Relaxed structures: Fm-3m LaH2(110) on Fm-3m PbTe(110)

4 cells of LaH2(110) on 3 of PbTe(110), with [1-10] along [1-1-2]; the film is strained by −0.3% and −0.3% in the plane and +0.3% along its normal. The learned potential PET-MAD placed the film on the substrate, for up to three pairs of terminations. DFT then relaxed up to 6 Å on each side of the interface, with the rest of the substrate held and the rest of the film rigid, and the same atoms of each slab alone.

The interface (48 H, 24 La, 30 Pb and 30 Te atoms), relaxed in r2SCAN+rVV10:
132
Lattice="4.6017 6.5078 0 -9.2034 6.5078 0 0 0 48" pbc="T T F"
Te -6.905 6.439 7.331
Te -2.303 6.439 7.331
Te 2.298 6.439 7.331
Pb -2.302 3.416 7.508
Pb 2.299 3.416 7.508
Pb -2.302 9.924 7.508
Pb -4.602 6.506 9.438
Pb 0 6.506 9.438
Pb 4.601 6.506 9.438
Te -0.003 3.228 9.561
Te -4.604 9.736 9.561
Te -0.003 9.736 9.561
Pb -2.301 3.254 11.972
Pb 2.301 3.254 11.972
Te -6.902 6.508 11.972
Te -2.301 6.508 11.972
Te 2.301 6.508 11.972
Pb -2.301 9.762 11.972
Pb 0 0 14.273
Te -4.602 3.254 14.273
Te 0 3.254 14.273
Pb -4.602 6.508 14.273
Pb 0 6.508 14.273
Te -4.602 9.762 14.273
Pb -2.301 3.254 16.574
Pb 2.301 3.254 16.574
Te -6.902 6.508 16.574
Te -2.301 6.508 16.574
Te 2.301 6.508 16.574
Pb -2.301 9.762 16.574
Pb 0 0 18.875
Te -4.602 3.254 18.875
Te 0 3.254 18.875
Pb -4.602 6.508 18.875
Pb 0 6.508 18.875
Te -4.602 9.762 18.875
Pb -2.301 3.254 21.175
Pb 2.301 3.254 21.175
Te -6.902 6.508 21.175
Te -2.301 6.508 21.175
Te 2.301 6.508 21.175
Pb -2.301 9.762 21.175
Pb 0 0 23.476
Te -4.602 3.254 23.476
Te 0 3.254 23.476
Pb -4.602 6.508 23.476
Pb 0 6.508 23.476
Te -4.602 9.762 23.476
Te 2.328 6.531 25.624
Pb -6.817 9.8 25.658
Pb -2.391 3.285 25.756
Te -6.898 6.532 25.809
Pb -2.305 9.744 25.818
Te -2.352 6.504 25.902
Pb -4.722 6.505 27.903
Te -4.645 9.714 27.937
Te -0.004 9.729 27.926
Pb 4.051 6.522 28.046
Te -0.361 3.296 29.176
Pb 1.409 5.953 29.547
La -3.072 4.524 30.518
La -7.43 7.797 30.543
La -0.885 7.952 30.512
H -3.114 6.966 30.586
H -7.503 5.443 30.801
H 1.339 8.671 30.831
La -5.093 10.947 30.812
H -0.337 0.281 30.911
H -5.258 8.563 30.902
H -5.155 3.663 31.014
H -1.328 5.805 31.523
H 2.183 3.313 31.567
La 2.77 7.756 32.449
H 0.484 2.042 32.53
H -1.892 3.686 32.528
La 0.458 4.544 32.46
H -4.074 5.309 32.589
H -6.426 7.002 32.609
H 0.439 7.042 32.566
H -1.822 8.595 32.65
La -6.398 4.556 32.725
H 2.781 5.358 32.694
La -4.097 7.73 32.692
H -4.065 10.168 32.791
H 1.59 3.74 34.563
La -2.953 4.49 34.643
H -0.642 5.331 34.573
H 3.893 6.991 34.574
La -7.607 7.785 34.626
H -5.298 8.605 34.633
H 1.669 8.562 34.559
H -2.916 6.927 34.663
La -0.639 7.779 34.655
H -0.627 10.194 34.67
La -5.283 11.053 34.687
H -3.006 11.881 34.679
H 0.496 2.077 36.606
H -1.834 3.725 36.608
La 0.484 4.527 36.612
H -4.106 5.331 36.606
H 2.797 5.331 36.606
H -6.435 6.979 36.608
H 0.467 6.979 36.608
La -4.118 7.781 36.612
La 2.785 7.781 36.612
H -1.805 8.585 36.606
H -4.135 10.233 36.608
La -1.817 11.035 36.612
H 1.649 3.702 38.607
H -0.688 5.352 38.606
H -2.953 6.956 38.607
H 3.949 6.956 38.607
H -5.29 8.606 38.606
H 1.613 8.606 38.606
H -0.652 10.21 38.607
H -2.989 11.86 38.606
La -2.97 4.526 38.655
La -7.572 7.78 38.655
La -0.669 7.78 38.655
La -5.271 11.034 38.655
La 0.48 4.529 40.402
La -4.122 7.783 40.402
La 2.781 7.783 40.402
La -1.821 11.037 40.402
H 0.403 2.14 40.631
H -1.747 3.662 40.636
H -4.199 5.394 40.631
H 2.704 5.394 40.631
H -6.349 6.916 40.636
H 0.554 6.916 40.636
H -1.898 8.648 40.631
H -4.048 10.17 40.636

The strained slab of Fm-3m LaH2(110) alone (48 H and 24 La atoms), relaxed in r2SCAN+rVV10:
72
Lattice="4.6017 6.5078 0 -9.2034 6.5078 0 0 0 24" pbc="T T F"
H -0.607 0.429 7.012
H -3.034 2.145 7.014
H -5.209 3.683 7.012
H 1.694 3.683 7.012
H -7.636 5.399 7.014
H -0.733 5.399 7.014
H -2.908 6.937 7.012
H -5.335 8.652 7.014
La -2.971 4.54 7.179
La -7.572 7.794 7.179
La -0.67 7.794 7.179
La -5.271 11.048 7.179
La -1.819 1.286 8.976
H 0.472 2.106 8.995
H -1.811 3.72 8.994
La -6.421 4.54 8.976
La 0.482 4.54 8.976
H -4.129 5.36 8.995
H 2.773 5.36 8.995
H -6.412 6.974 8.994
H 0.49 6.974 8.994
La -4.12 7.794 8.976
H -1.828 8.614 8.995
H -4.112 10.228 8.994
H -0.684 0.484 11.01
H -2.952 2.088 11.011
H -5.286 3.738 11.01
H 1.616 3.738 11.01
La -2.969 4.539 11.008
H -7.554 5.342 11.011
H -0.652 5.341 11.011
H -2.985 6.992 11.01
La -7.57 7.793 11.008
La -0.668 7.793 11.008
H -5.253 8.595 11.011
La -5.269 11.047 11.008
La -1.817 1.285 12.999
H 0.497 2.088 12.993
H -1.833 3.737 12.995
La -6.418 4.538 12.999
La 0.484 4.538 12.999
H -4.105 5.342 12.993
H 2.797 5.342 12.993
H -6.435 6.991 12.995
H 0.467 6.991 12.995
La -4.117 7.792 12.999
H -1.804 8.596 12.993
H -4.134 10.245 12.995
H 1.649 3.714 14.993
La -2.969 4.538 15.041
H -0.688 5.363 14.993
H -2.953 6.968 14.993
H 3.95 6.968 14.993
La -7.571 7.792 15.041
La -0.669 7.792 15.041
H -5.289 8.617 14.993
H 1.613 8.617 14.993
H -0.652 10.222 14.993
La -5.27 11.046 15.041
H -2.988 11.871 14.993
La -1.82 1.286 16.788
La -6.422 4.54 16.788
La 0.481 4.54 16.788
La -4.121 7.794 16.788
H 0.403 2.151 17.017
H -1.747 3.674 17.023
H -4.199 5.405 17.017
H 2.704 5.405 17.017
H -6.348 6.927 17.023
H 0.554 6.927 17.023
H -1.898 8.659 17.017
H -4.047 10.181 17.023
